Relaxed structures: amorphous SiO2/HfO2 with an oxide layer of 50% Ba and 50% Sm

Each slab has the added oxide between SiO2 below and HfO2 above. Learned potentials melted, quenched and relaxed it. DFT then relaxed only its middle, for up to 12 steps.

A slab (Ba4Hf24O106Si24Sm4), relaxed in r2SCAN:
162
Lattice="10.5 0 0 0 10.5 0 0 0 30" pbc="T T F"
O 5.676 0.878 5.356
O 5.989 3.707 5.488
O 4.788 8.552 5.572
O 7.83 5.786 5.763
O 5.156 6.067 6.118
Si 5.959 2.256 6.238
O -0.001 6.681 6.211
Si 5.198 10.013 6.175
Si 6.423 5.077 6.264
O 2.629 6.923 6.25
Si 4.192 7.309 6.478
O 2.158 2.069 6.632
O 1.403 4.589 6.627
Si 8.938 6.659 6.618
O 8.448 8.192 6.611
O 8.978 0.225 6.846
O 3.774 10.405 6.844
O 7.445 2.252 6.861
Si 1.363 6.176 6.951
O 10.113 2.678 7.154
O 6.44 9.789 7.196
O 4.737 2.256 7.338
Si 1.163 3.161 7.314
Si 3.377 1.341 7.428
Si 8.029 9.513 7.404
Si 8.837 1.728 7.458
O 6.666 4.734 7.858
O 8.926 6.031 8.129
O 4.245 7.67 8.075
O 1.363 6.406 8.578
O 6.693 7.176 8.699
Si 7.486 5.762 8.812
O 2.813 1.052 8.925
O 1.645 3.34 8.869
O 8.263 9.516 9.014
O 8.643 1.626 9.066
Si 5.213 7.354 9.316
Si 2.289 2.264 9.902
Si 8.532 0.277 10.013
Si 0.846 6.144 10.091
O 4.736 6.093 10.191
O 4.959 8.706 10.181
O 10.385 4.852 10.257
O 7.744 5.146 10.272
O 3.386 3.105 10.713
O 0.021 7.409 10.736
O 9.959 10.434 10.823
O 7.195 0.572 10.918
O 1.373 1.533 11.012
O 2.181 5.919 11.004
O 2.417 9.605 11.001
Si 9.036 4.657 11.169
Si 3.71 6.115 11.445
Si 3.946 9.11 11.373
Si 1.042 10.492 11.399
O 8.92 3.234 11.831
Si 6.08 0.895 12.096
O 5.415 2.383 12.053
Si 9.561 7.402 12.079
O 8.271 8.305 12.099
Si 4.035 3.246 12.191
O 3.798 7.624 12.179
O 4.844 10.25 12.151
O 4.185 4.897 12.422
O 9.213 5.808 12.354
O 0.945 10.225 12.986
O 6.949 0.744 13.43
O 3.115 2.687 13.371
O 10.493 7.782 13.395
Sm 9.124 1.814 13.515
Sm 7.319 9.087 13.999
Si 0.257 9.239 14.151
O 0.588 2.535 14.428
O 9.389 10.077 14.445
Si 2.14 2.987 14.685
O 6.166 7.31 14.727
Ba 10.004 5.128 14.887
O 8.325 3.18 15.008
O 2.172 4.563 15.033
Ba 3.602 6.793 14.988
O 1.083 8.959 15.481
O 2.644 1.939 15.849
O 5.647 1.675 16.102
O 7.268 9.221 16.272
O 8.805 6.776 16.376
Hf 6.992 3.026 16.466
O 6.387 4.987 16.522
Hf 6.874 6.992 16.521
Ba 0.39 0.868 16.862
O 3.864 9.646 16.87
Hf 4.019 1.206 17.125
O 4.766 6.93 17.254
O 8.294 1.569 17.35
Ba 0.299 7.592 17.87
Hf 7.488 10.26 17.861
O 4.034 2.923 18.145
Hf 4.538 8.556 18.338
O 6.837 3.404 18.493
O 5.566 0.141 18.617
Sm 5.039 4.863 18.614
O 6.646 8.256 18.617
O 9.305 9.687 18.578
O 2.411 0.76 18.712
O 9.756 4.5 18.701
O 2.685 5.284 18.834
Hf 8.6 2.953 19.297
O 2.795 8.419 19.373
O 10.275 1.687 19.602
Sm 2.494 3.041 19.823
O 7.72 1.174 20.078
O 4.824 6.852 20.055
O 8.178 6.593 20.226
O 0.811 6.815 20.312
Hf 9.528 0.064 20.409
Hf 2.713 10.215 20.352
Hf 9.854 5.446 20.478
Hf 2.783 6.226 20.497
Hf 5.787 0.717 20.594
Hf 6.651 7.626 20.575
O 4.018 1.471 20.678
O 8.29 3.96 20.948
O 4.057 4.386 20.856
O 4.697 9.463 20.88
O 0.851 9.755 20.922
O 0.964 4.242 21.019
O 7.755 9.331 20.993
O 2.665 0.259 22.581
O 6.165 0.263 22.582
O 9.658 0.264 22.583
O 2.667 5.509 22.581
O 6.164 5.512 22.58
O 9.658 5.513 22.581
O 2.67 2.983 22.773
O 6.17 2.986 22.778
O 9.67 2.987 22.779
O 2.671 8.233 22.774
O 6.171 8.236 22.779
O 9.669 8.238 22.779
Hf 0.92 4.099 23.065
Hf 4.42 4.101 23.065
Hf 7.918 4.103 23.068
Hf 0.92 9.35 23.066
Hf 4.421 9.35 23.067
Hf 7.919 9.353 23.07
Hf 2.67 1.514 24.165
Hf 6.17 1.515 24.168
Hf 9.669 1.517 24.168
Hf 2.67 6.763 24.163
Hf 6.17 6.763 24.167
Hf 9.669 6.766 24.166
O 0.917 0.22 24.535
O 4.42 0.22 24.538
O 7.915 0.224 24.542
O 0.917 5.47 24.533
O 4.42 5.469 24.537
O 7.915 5.473 24.54
O 0.922 2.661 24.591
O 4.418 2.662 24.592
O 7.921 2.665 24.594
O 0.922 7.911 24.591
O 4.419 7.911 24.592
O 7.921 7.914 24.594

A slab (Ba4Hf24O106Si24Sm4), relaxed in r2SCAN:
162
Lattice="10.5 0 0 0 10.5 0 0 0 29" pbc="T T F"
O 1.223 1.496 5.048
O 0.797 4.043 5.04
O 8.543 4.627 5.016
O 10.306 6.548 5.038
O 3.434 2.932 5.332
O 5.775 4.204 5.277
O 0.224 9.252 5.376
Si 10.056 5 5.521
Si 1.808 2.898 5.657
Si 1.114 0.074 5.829
Si 7.151 4.893 5.84
O 6.842 6.506 5.872
O 2.092 7.518 5.869
Si 0.482 7.724 5.921
O 2.669 10.062 5.882
Si 4.738 3.371 6.234
O 4.549 8.046 6.178
Si 3.081 8.616 6.516
Si 5.918 7.465 6.81
O 5.706 2.26 7.005
O 0.391 0.531 7.197
O 10.038 4.964 7.152
O 1.788 3.089 7.294
O 7.397 4.171 7.287
O 6.677 8.809 7.291
O 8.363 1.619 7.382
O 4.088 4.281 7.431
O 0.072 7.45 7.496
Si 7.131 2.637 7.772
Si 9.507 0.617 8.004
O 5.611 6.534 8.102
O 2.691 8.867 8.082
O 8.942 9.605 8.109
Si 2.647 4.184 8.166
O 1.87 5.605 8.156
Si 0.286 5.98 8.177
Si 7.537 9.067 8.637
O 6.867 2.619 9.37
O 7.566 7.632 9.438
O 9.867 1.049 9.527
Si 6.347 6.566 9.525
O 3.031 3.881 9.699
O 10.234 5.863 9.674
Si 2.537 8.805 9.678
O 6.985 10.111 9.768
O 6.835 5.133 9.912
O 1.246 9.705 9.958
O 1.848 1.683 10.141
O 3.996 9.304 10.278
Si 0.67 0.633 10.381
O 8.98 3.688 10.361
Si 7.385 3.707 10.462
O 2.233 7.446 10.525
O 5.274 6.944 10.72
Si 2.182 3.097 10.842
Si 10.009 4.82 10.921
O 0.834 3.903 11.187
Si 4.775 8.373 11.368
Si 7.072 10.267 11.417
O 8.566 9.733 11.915
O 0.372 0.565 11.968
O 6.832 3.74 11.96
O 6.092 9.043 11.99
O 6.601 1.103 12.08
O 3.1 2.913 12.108
Si 2.383 7.164 12.155
Sm 4.673 4.582 12.265
O 9.549 5.484 12.276
O 2.682 5.647 12.437
O 3.725 8.08 12.553
Si 9.656 0.008 12.878
O 1.16 7.719 13.039
Ba 7.91 7.025 13.482
Ba 3.571 0.852 13.622
O 8.977 1.145 13.723
Sm 7.205 2.499 13.916
O 4.906 3.195 14.031
Ba 0.867 4.254 14.123
O 5.48 5.895 14.06
O 10.176 9.499 14.05
Si 0.947 8.499 14.487
O 1.642 1.868 14.872
O 2.261 9.268 14.93
O 6.503 0.702 15.134
Hf 4.76 4.662 15.422
O 2.833 4.829 15.581
O 0.281 7.528 15.58
O 8.992 5.284 15.674
O 8.07 8.339 15.789
O 8.75 2.436 15.918
Sm 8.686 0.111 15.953
O 6.256 3.413 16.266
Ba 4.311 8.605 16.344
O 3.864 0.945 16.356
Hf 1.813 1.579 16.735
Hf 5.713 1.552 16.734
Hf 9.175 7.015 16.761
O 0.68 3.276 17.066
Hf 9.284 3.851 17.098
O 4.695 5.093 17.426
O 0.346 0.276 17.452
O 7.181 0.53 17.73
O 7.529 5.961 17.847
Sm 2.378 4.888 17.881
O 0.079 5.761 17.858
O 3.178 7.182 18.019
O 2.883 2.549 18.279
Hf 6.245 4.415 18.401
O 5.508 2.471 18.729
O 8.046 3.201 18.668
O 9.158 8.056 18.674
O 3.654 9.913 18.702
O 5.598 8.08 19.387
Hf 0.296 10.16 19.355
Hf 3.761 1.237 19.537
Hf 7.305 1.438 19.531
Hf 0.203 6.74 19.629
Hf 7.303 7.098 19.589
Hf 3.587 8.095 19.62
O 1.306 8.481 19.601
O 8.992 0.362 20.012
O 5.936 5.492 20.01
O 1.903 5.728 20.046
O 1.854 0.619 20.098
O 5.603 0.501 20.166
O 8.959 5.891 20.183
O 0.242 1.759 21.721
O 3.749 1.755 21.716
O 7.254 1.756 21.716
O 0.252 7.011 21.73
O 3.758 7.01 21.721
O 7.253 7.008 21.725
O 0.249 4.485 21.919
O 3.752 4.482 21.907
O 7.252 4.481 21.916
O 0.247 9.73 21.922
O 3.748 9.73 21.915
O 7.252 9.728 21.917
Hf 1.998 0.347 22.204
Hf 5.501 0.344 22.198
Hf 8.998 0.348 22.205
Hf 2.003 5.601 22.205
Hf 5.502 5.599 22.203
Hf 9 5.6 22.211
Hf 0.248 3.012 23.305
Hf 3.75 3.012 23.297
Hf 7.249 3.008 23.302
Hf 0.249 8.264 23.315
Hf 3.751 8.261 23.308
Hf 7.25 8.261 23.311
O 1.998 1.72 23.672
O 5.501 1.716 23.667
O 8.996 1.717 23.678
O 2.003 4.161 23.727
O 5.497 4.158 23.728
O 8.998 4.159 23.735
O 2.008 6.969 23.68
O 5.501 6.966 23.681
O 8.999 6.968 23.687
O 1.999 9.412 23.735
O 5.5 9.41 23.731
O 8.998 9.412 23.739

A slab (Ba4Hf24O106Si24Sm4), relaxed in r2SCAN:
162
Lattice="10.5 0 0 0 10.5 0 0 0 29" pbc="T T F"
O 5.078 5.465 5.104
O 4.267 8.167 5.05
O 4.216 2.88 5.179
O 3.462 0.288 5.293
O 9.48 2.924 5.491
O 6.843 3.628 5.543
O 1.594 2.156 5.573
Si 5.203 6.975 5.729
O 1.657 8.867 5.689
Si 3.172 1.799 5.85
Si 5.261 3.991 5.804
O 6.788 7.422 5.832
Si 3.259 9.254 5.801
O 10.28 0.239 5.926
O 8.656 5.58 6.013
Si 0.085 1.847 6.122
Si 8.335 3.964 6.117
O 9.494 8.159 6.062
Si 0.212 9.227 6.413
Si 8.275 7.118 6.494
O 4.516 6.729 7.169
O 4.916 3.97 7.416
O 3.715 9.208 7.371
O 3.427 1.845 7.461
O 0.013 2.103 7.723
O 8.313 3.641 7.698
O 0.502 9.185 8.031
O 8.092 7.309 8.114
Si 3.869 7.798 8.169
Si 4.4 2.756 8.389
Si 9.313 2.744 8.591
O 2.362 7.375 8.597
O 8.584 1.258 8.776
O 5.733 1.923 8.784
Si 1.036 8.107 9.132
O 10.37 7.008 9.366
Si 8.822 7.473 9.492
O 3.519 3.271 9.64
O 4.671 7.988 9.617
O 8.688 9.066 9.82
Si 8.727 0.175 9.937
O 9.364 3.486 10
Si 6.197 1.698 10.372
O 8.005 6.487 10.424
O 1.215 8.813 10.569
O 7.314 0.515 10.709
O 10.085 0.441 10.812
O 1.114 2.985 10.803
O 6.824 3.059 11.013
Si 2.659 3.398 11.018
O 4.928 1.222 11.18
O 2.279 0.495 11.337
Si 4.778 8.137 11.258
Si 10.204 3.493 11.366
O 2.528 4.974 11.465
Si 0.917 10.162 11.463
O 5.045 4.735 11.729
O 6.274 7.758 11.882
O 4.314 9.509 11.915
Si 7.635 6.768 11.968
Si 3.726 0.629 12.128
O 3.793 7.087 12.066
O 10.101 4.93 12.175
O 3.261 2.591 12.258
Si 6.397 4.013 12.269
Si 3.773 5.484 12.371
O 7.32 5.306 12.573
O 9.639 2.702 12.741
O 8.832 7.524 12.671
O 0.53 9.757 12.958
Ba 8.275 9.946 13.005
Ba 0.803 7.126 13.365
O 6.264 3.168 13.633
Si 9.898 4.107 13.658
O 3.706 0.679 13.754
O 3.676 5.245 13.95
O 0.862 4.183 14.274
Sm 4.085 2.875 14.421
O 8.726 4.523 14.706
Ba 4.703 7.75 14.878
O 7.874 0.614 15.03
O 7.569 7.676 15.186
Ba 1.35 0.466 15.318
Sm 7.581 2.624 15.631
O 2.039 8.045 15.756
O 10.274 6.285 16.067
O 2.778 2.668 16.246
Hf 8.181 6.151 16.171
O 5.456 2.565 16.327
O 10.089 9.368 16.3
O 10.157 2.548 16.368
O 5.439 9.6 16.411
Sm 1.17 4.344 16.454
O 6.077 5.864 16.632
Sm 7.835 9.538 16.571
Hf 0.604 7.89 17.038
O 8.119 1.059 17.848
Hf 4.221 2.505 17.821
O 8.255 4.156 17.761
O 8.568 7.445 17.755
O 3.183 0.604 17.875
O 3.274 4.498 17.909
Hf 9.642 2.453 18.243
Hf 4.927 5.781 18.206
O 4.042 7.702 18.2
Hf 4.731 9.705 18.163
O 1.39 6.396 18.602
O 0.524 3.868 18.691
O 1.345 9.101 18.733
O 5.489 1.051 18.935
O 5.579 3.903 18.889
O 6.577 9.217 18.884
O 0.298 1.143 19.131
Hf 2.042 0.519 19.538
O 6.361 6.301 19.478
Hf 7.329 0.596 19.602
Hf 2.137 4.42 19.608
Hf 7.419 4.422 19.564
Hf 2.516 7.711 19.593
Hf 7.867 7.699 19.601
O 2.982 2.517 19.847
O 8.325 2.528 20.046
O 3.501 9.529 20.131
O 3.49 5.928 20.159
O 8.762 5.932 20.164
O 8.666 9.524 20.161
O 2.182 0.743 21.753
O 7.432 0.739 21.753
O 2.182 4.24 21.755
O 7.43 4.242 21.755
O 2.182 7.742 21.752
O 7.432 7.737 21.752
O 4.71 0.742 21.954
O 9.962 0.738 21.953
O 4.71 4.244 21.953
O 9.96 4.236 21.954
O 4.711 7.742 21.951
O 9.96 7.739 21.95
Hf 3.599 2.493 22.237
Hf 8.849 2.487 22.239
Hf 3.599 5.993 22.238
Hf 8.849 5.988 22.237
Hf 3.599 9.491 22.238
Hf 8.85 9.49 22.237
Hf 0.938 0.737 23.34
Hf 6.185 0.74 23.34
Hf 0.936 4.236 23.34
Hf 6.184 4.242 23.341
Hf 0.935 7.737 23.339
Hf 6.187 7.74 23.339
O 2.233 2.489 23.711
O 7.48 2.489 23.709
O 2.233 5.991 23.711
O 7.484 5.993 23.712
O 2.233 9.489 23.711
O 7.482 9.492 23.709
O 5.039 2.494 23.766
O 10.292 2.487 23.765
O 5.042 5.994 23.765
O 10.293 5.988 23.762
O 5.041 9.49 23.764
O 10.292 9.488 23.764

A slab (Ba4Hf24O106Si24Sm4), relaxed in r2SCAN:
162
Lattice="10.5 0 0 0 10.5 0 0 0 30" pbc="T T F"
O 6.141 0.869 5.457
O 5.346 5.989 5.635
O 4.824 8.987 5.578
O 8.602 1.873 5.744
O 6.362 3.542 5.684
O 3.577 0.885 6.077
Si 7.016 2.098 6.084
Si 4.957 0.007 6.185
O 0.947 1.643 6.218
O 10.083 3.88 6.207
Si 5.143 7.518 6.245
O 1.465 5.712 6.311
O 9.335 6.486 6.268
Si 9.977 2.309 6.553
Si 5.979 4.816 6.614
O 6.708 7.78 6.725
Si 10.425 5.354 6.763
Si 2.174 0.802 6.898
O 1.809 9.721 6.87
Si 7.979 6.825 7.144
O 3.753 7.246 7.108
O 7.331 5.355 7.333
Si 2.366 6.455 7.462
O 6.782 2.084 7.697
O 5.356 10.391 7.783
O 5.014 4.557 7.894
O 1.222 7.476 8.008
O 9.706 1.882 8.099
Si 1.21 9.049 8.217
O 10.347 5.186 8.379
O 2.41 1.189 8.494
O 8.545 7.534 8.463
O 10.334 9.829 8.493
Si 6.513 0.741 8.554
O 2.702 5.34 8.589
O 7.905 10.429 8.572
Si 9.359 0.531 8.934
Si 4.13 4.897 9.21
O 2.176 9.337 9.502
O 4.96 6.279 9.751
Si 2.501 0.371 9.874
Si 9.998 4.747 9.906
Si 8.485 7.12 10.038
O 6.118 1.03 10.097
O 8.532 5.484 10.093
O 10.236 3.257 10.294
O 5.268 9.014 10.266
O 3.889 3.849 10.36
O 9.35 0.613 10.561
Si 5.443 7.468 10.725
O 9.77 7.856 10.723
O 3.748 0.512 10.849
O 1.371 1.082 10.752
O 7.101 7.403 10.891
Si 5.255 10.466 11.013
O 0.321 5.467 11.202
Si 0.065 0.605 11.629
Sm 1.756 3.463 11.639
Ba 6.667 3.838 11.565
O 2.019 7.604 11.693
Si 0.451 8.014 11.884
O 4.691 7.315 12.147
O 0.425 9.614 12.209
O 5.666 10.48 12.549
O 0.212 1.719 12.742
Si 10.117 5.502 12.772
Si 3.16 7.079 12.792
O 2.946 5.444 12.93
O 8.553 5.289 12.952
O 10.398 7.109 13.132
O 3.215 2.84 13.178
O 7.543 2.335 13.332
O 0.43 4.354 13.543
O 5.374 4.58 13.496
Si 3.851 4.233 13.748
O 8.436 10.32 13.837
Ba 7.566 7.601 13.902
O 3.051 7.893 14.148
Hf 6.632 0.808 14.152
Sm 9.503 2.629 14.334
Ba 2.454 0.255 14.455
O 3.471 4.276 15.341
O 0.085 0.837 15.41
O 5.055 1.47 15.429
O 6.728 9.639 15.503
Hf 9.051 10.185 15.745
O 9.622 8.21 15.809
O 7.981 1.64 15.953
Ba 2.805 6.795 16.539
Hf 4.484 3.225 16.756
O 3.248 9.644 16.792
O 6.397 3.598 16.876
Sm 5.367 10.407 17.084
Si 7.533 2.52 17.293
Hf 9.733 7.936 17.782
O 8.719 9.68 17.757
O 8.821 3.339 17.851
O 3.832 4.74 17.913
O 3.988 1.747 18.036
O 6.887 1.41 18.299
O 0.557 6.165 18.326
O 8.396 6.435 18.339
O 1.169 8.476 18.265
O 1.077 0.849 18.488
Hf 2.472 10.013 18.591
Hf 9.803 4.76 18.916
O 4.437 7.203 18.892
O 4.514 10.026 19.234
O 0.691 3.622 19.605
Hf 4.332 5.283 19.726
Sm 8.05 10.495 19.783
O 5.083 3.5 19.99
O 9.636 8.228 19.963
Hf 4.65 1.634 20.067
O 6.735 8.618 20.056
Hf 0.91 1.803 20.186
Hf 7.892 7.011 20.232
Hf 1.124 7.355 20.151
Hf 4.71 8.387 20.379
O 2.579 8.704 20.358
O 2.746 0.999 20.613
O 2.609 5.909 20.639
O 9.823 0.805 20.742
O 9.582 5.716 20.676
O 6.129 6.039 20.654
O 6.186 0.69 20.813
O 0.963 1.999 22.347
O 4.456 2.001 22.345
O 7.964 1.998 22.344
O 0.961 7.248 22.342
O 7.964 7.249 22.339
O 4.456 7.25 22.342
O 0.967 4.721 22.538
O 4.464 4.724 22.537
O 7.966 4.722 22.531
O 0.966 9.972 22.536
O 4.464 9.976 22.536
O 7.965 9.973 22.538
Hf 2.714 0.593 22.829
Hf 6.216 0.591 22.828
Hf 9.716 0.59 22.829
Hf 2.714 5.841 22.828
Hf 6.216 5.84 22.823
Hf 9.717 5.839 22.825
Hf 0.966 3.255 23.931
Hf 4.464 3.258 23.928
Hf 7.966 3.256 23.924
Hf 0.965 8.503 23.927
Hf 4.464 8.507 23.926
Hf 7.965 8.503 23.925
O 2.714 1.965 24.301
O 6.214 1.966 24.296
O 9.715 1.963 24.299
O 2.712 7.215 24.297
O 6.215 7.214 24.291
O 9.714 7.212 24.294
O 2.717 4.407 24.358
O 6.218 4.406 24.352
O 9.714 4.406 24.354
O 2.716 9.656 24.355
O 6.215 9.655 24.354
O 9.716 9.653 24.356

A slab (Ba4Hf24O106Si24Sm4), relaxed in r2SCAN:
162
Lattice="10.5 0 0 0 10.5 0 0 0 29" pbc="T T F"
O 1.266 4.502 5.001
O 0.423 7.21 5.11
O 9.204 5.132 5.178
O 2.024 1.841 5.327
O 6.231 4.824 5.366
O 7.524 7.031 5.435
O 1.295 9.807 5.394
O 9.134 9.117 5.549
O 6.347 9.361 5.516
Si 0.225 5.643 5.566
O 3.734 3.728 5.71
Si 2.143 3.384 5.83
Si 7.704 5.474 5.772
Si 0.193 8.676 5.834
O 3.873 10.435 5.918
Si 7.675 8.526 5.996
Si 2.305 0.413 6.06
Si 4.957 4.532 6.394
Si 5.14 9.681 6.591
O 4.251 5.845 7.033
O 0.579 5.734 7.159
O 7.866 5.01 7.321
O 4.654 8.32 7.33
O 1.551 3.405 7.372
O 0.396 8.59 7.426
O 2.048 0.667 7.644
O 5.615 3.677 7.611
O 7.579 8.41 7.622
O 5.914 10.472 7.793
O 7.849 2.363 8.06
Si 7.139 3.821 8.14
Si 4.088 7.032 8.12
Si 1.022 4.642 8.284
O 2.556 7.418 8.471
Si 7.001 9.549 8.616
Si 1.189 8.236 8.774
O 10.107 4.089 8.976
O 8.327 10.412 9.028
Si 2.47 0.443 9.221
Si 8.187 1.474 9.399
O 4.967 6.458 9.364
O 1.88 5.184 9.507
O 6.861 4.489 9.603
O 1.44 9.679 9.599
O 3.953 10.383 9.554
O 4.152 4.057 9.887
O 0.401 7.299 9.89
O 6.208 8.95 9.875
O 2.402 1.88 10.065
O 9.574 1.971 10.125
Si 5.392 5.09 10.206
O 6.872 1.567 10.327
Si 9.694 3.611 10.496
Si 4.807 9.444 10.631
Si 1.06 5.999 10.665
Si 3.352 3.029 10.854
O 10.426 4.933 11.217
O 3.936 8.354 11.303
O 4.62 2.3 11.536
Si 5.936 1.405 11.634
O 8.508 3.559 11.629
O 5.759 5.288 11.74
O 5.465 10.384 11.826
O 2.467 3.823 11.967
O 1.89 6.412 11.951
Ba 8.072 6.091 12.191
Ba 0.053 10.057 12.607
O 6.768 1.938 12.902
Si 2.388 5.196 13.01
Si 8.209 2.753 13.099
O 8.994 8.211 13.281
O 9.419 1.772 13.429
O 3.852 5.604 13.498
Ba 4.34 8.074 13.778
O 3.668 2.123 13.897
Sm 5.175 3.793 14.056
O 7.734 3.95 14.078
O 1.334 5.036 14.197
O 2.132 10.476 14.447
Si 3.423 0.922 14.902
Ba 0.861 2.87 15.266
Sm 8.544 7.693 15.311
O 4.692 10.459 15.252
O 6.957 5.894 15.7
O 2.834 7.675 15.689
O 3.993 4.414 15.871
O 6.893 8.946 15.945
O 6.041 2.505 16.017
O 2.928 1.575 16.313
O 9.091 3.045 16.496
Sm 1.715 9.422 16.524
Hf 7.277 3.992 16.6
Hf 2.768 5.905 16.593
O 10.251 8.227 16.593
Hf 6.154 0.166 16.744
Hf 4.015 3.023 17.386
O 2.011 4.046 17.407
Sm 6.306 7.163 17.628
O 7.992 0.528 17.839
O 0.556 0.833 17.77
O 8.437 5.805 17.847
O 4.15 6.388 17.933
O 5.654 4.316 17.971
O 1.169 6.31 17.983
O 4.903 1.261 18.079
O 5.45 9.277 18.091
Hf 9.428 2.064 18.203
Hf 9.91 7.374 18.424
O 2.651 9.527 18.566
O 7.79 3.188 18.745
O 8.002 8.219 18.766
O 3.418 3.608 19.314
O 10.233 3.637 19.263
Hf 1.458 4.756 19.318
O 10.337 8.973 19.483
Hf 4.522 10.404 19.466
Hf 1.188 10.498 19.546
Hf 8.376 4.819 19.611
Hf 4.631 5.157 19.589
Hf 8.204 9.995 19.61
O 6.532 5.926 20.004
O 6.445 0.388 20.142
O 9.736 0.918 20.052
O 9.989 6.076 20.065
O 2.888 0.952 20.166
O 2.874 6.024 20.16
O 1.19 4.843 21.731
O 4.693 4.834 21.735
O 8.19 4.838 21.732
O 1.185 10.089 21.731
O 4.691 10.085 21.736
O 8.181 10.088 21.735
O 1.19 2.113 21.933
O 4.69 2.11 21.94
O 8.188 2.113 21.935
O 1.188 7.365 21.917
O 4.687 7.359 21.925
O 8.185 7.363 21.921
Hf 2.938 0.999 22.227
Hf 6.439 0.996 22.228
Hf 9.937 0.999 22.221
Hf 2.936 6.246 22.215
Hf 6.437 6.244 22.215
Hf 9.937 6.248 22.209
Hf 1.19 3.585 23.317
Hf 4.692 3.581 23.322
Hf 8.192 3.584 23.319
Hf 1.186 8.829 23.311
Hf 4.688 8.826 23.315
Hf 8.186 8.827 23.314
O 9.941 2.433 23.748
O 2.937 4.872 23.687
O 6.442 4.871 23.69
O 9.939 4.873 23.683
O 2.934 7.677 23.741
O 6.437 7.675 23.742
O 9.938 7.678 23.737
O 2.933 10.117 23.689
O 6.436 10.115 23.695
O 9.933 10.118 23.686
O 2.939 2.433 23.754
O 6.441 2.431 23.756

A slab (Ba4Hf24O106Si24Sm4), relaxed in r2SCAN:
162
Lattice="10.5 0 0 0 10.5 0 0 0 29" pbc="T T F"
O 4.432 2.27 5.026
O 1.666 3.479 5.143
O 6.175 0.134 5.311
O 7.003 2.709 5.444
O 9.395 3.806 5.37
O 8.606 9.774 5.695
Si 5.783 1.675 5.753
Si 3.135 2.977 5.759
O 7.207 5.324 5.986
O 6.801 7.912 5.968
O 0.163 8.031 6.018
Si 0.353 3.848 6.094
Si 7.929 3.869 6.096
Si 7.053 9.508 6.137
O 0.58 0.2 6.251
O 3.737 4.37 6.324
Si 10.016 9.482 6.434
O 2.503 6.864 6.471
O 0.433 5.36 6.711
O 2.725 1.775 6.764
Si 6.63 6.561 6.873
Si 0.928 6.899 6.924
Si 3.577 5.791 7.07
O 0.365 2.667 7.241
O 5.041 6.431 7.161
Si 1.262 1.297 7.254
O 5.627 1.62 7.387
O 8.175 3.65 7.683
O 6.676 9.743 7.71
O 9.646 9.429 8.002
O 7.392 6.573 8.317
Si 6.426 0.661 8.445
O 2.892 5.455 8.501
O 0.65 7.372 8.479
O 1.536 0.612 8.683
O 7.923 1.244 8.708
Si 8.178 2.794 9.056
Si 10.253 8.527 9.204
O 5.643 0.36 9.795
Si 8.14 6.561 9.759
O 9.562 2.872 9.9
O 8.973 7.926 9.981
O 6.998 3.206 10.136
Si 3.1 5.202 10.08
O 9.202 5.372 10.061
Si 1.692 0.061 10.16
O 2.672 3.628 10.241
O 4.718 5.419 10.242
O 0.586 9.395 10.296
O 3.185 9.981 10.331
Si 4.489 0.258 10.909
O 7.029 6.513 10.927
Si 9.654 4.103 10.983
O 1.504 1.324 11.209
O 2.376 6.062 11.205
O 4.03 1.788 11.302
Si 2.582 2.592 11.463
Si 5.683 5.781 11.454
Si 7.016 3.216 11.798
O 0.483 3.993 11.822
O 8.517 3.791 12.143
O 6.003 4.409 12.271
O 4.976 10.183 12.293
O 5.136 6.862 12.51
O 6.763 1.883 12.625
O 2.679 3.105 12.992
O 9.76 9.27 12.974
Ba 7.101 9.218 13.102
Ba 10.035 1.402 13.165
Sm 1.625 5.417 13.156
O 10.109 6.54 13.428
Sm 4.589 1.585 13.687
Si 10.369 8.089 13.84
O 1.553 8.127 13.865
Si 4.737 6.9 14.096
O 4.128 8.421 14.234
O 2.643 0.146 14.385
O 3.646 5.755 14.401
Si 2.689 9.03 14.586
O 8.356 0.298 14.946
O 6.055 7.079 15.001
O 5.777 0.245 15.067
Ba 8.175 5.699 15.125
O 5.635 3.045 15.227
O 9.827 8.22 15.398
O 0.59 1.49 15.499
O 8.676 3.212 15.562
Hf 7.099 1.75 15.807
O 1.187 4.336 15.981
Sm 3.754 4.229 16.18
O 2.676 8.978 16.212
Hf 2.046 0.535 16.466
Hf 9.1 9.805 16.494
Hf 10.359 3 16.619
Sm 5.268 9.191 16.6
O 3.409 1.974 16.702
O 7.491 8.748 17.006
O 8.751 1.248 17.298
O 0.496 9.871 17.305
O 4.001 6.17 17.376
O 6.211 1.097 17.526
O 7.92 6.198 17.757
Ba 1.284 6.871 17.902
O 0.97 1.801 18.059
O 3.828 10.304 18.141
O 4.785 3.717 18.306
Hf 4.439 1.763 18.554
O 10.1 4.156 18.55
O 7.557 3.245 18.887
Hf 7.611 7.905 18.881
O 5.703 8.674 19.003
O 8.982 9.559 18.966
Hf 7.739 1.347 19.076
O 2.413 4.569 19.129
Hf 4.358 5.494 19.162
Hf 0.334 10.456 19.226
Hf 8.267 5.024 19.293
O 1.889 9.294 19.523
Hf 1.142 3.229 19.579
O 6.282 6.249 19.796
O 3.127 7.091 19.798
Hf 3.843 9.066 19.789
O 5.892 1.311 19.943
O 9.693 1.563 19.935
O 2.681 1.795 19.889
O 9.277 6.773 19.858
O 0.826 0.03 21.495
O 4.327 0.034 21.495
O 7.833 0.029 21.495
O 0.825 5.279 21.496
O 4.324 5.282 21.494
O 7.833 5.281 21.495
O 0.825 2.558 21.691
O 4.322 2.561 21.688
O 7.823 2.558 21.693
O 0.822 7.808 21.695
O 4.322 7.809 21.691
O 7.819 7.807 21.694
Hf 2.573 1.446 21.978
Hf 6.072 1.448 21.98
Hf 9.574 1.445 21.979
Hf 2.571 6.697 21.98
Hf 6.07 6.696 21.981
Hf 9.571 6.695 21.981
Hf 0.825 4.031 23.08
Hf 4.323 4.032 23.078
Hf 7.826 4.031 23.08
Hf 0.823 9.282 23.081
Hf 4.322 9.283 23.08
Hf 7.823 9.281 23.08
O 6.074 0.076 23.45
O 2.572 0.077 23.451
O 9.575 0.075 23.453
O 2.575 2.886 23.505
O 6.071 2.886 23.504
O 9.574 2.885 23.502
O 2.573 5.327 23.453
O 6.074 5.325 23.45
O 9.575 5.326 23.455
O 2.573 8.137 23.506
O 6.069 8.135 23.508
O 9.57 8.135 23.505
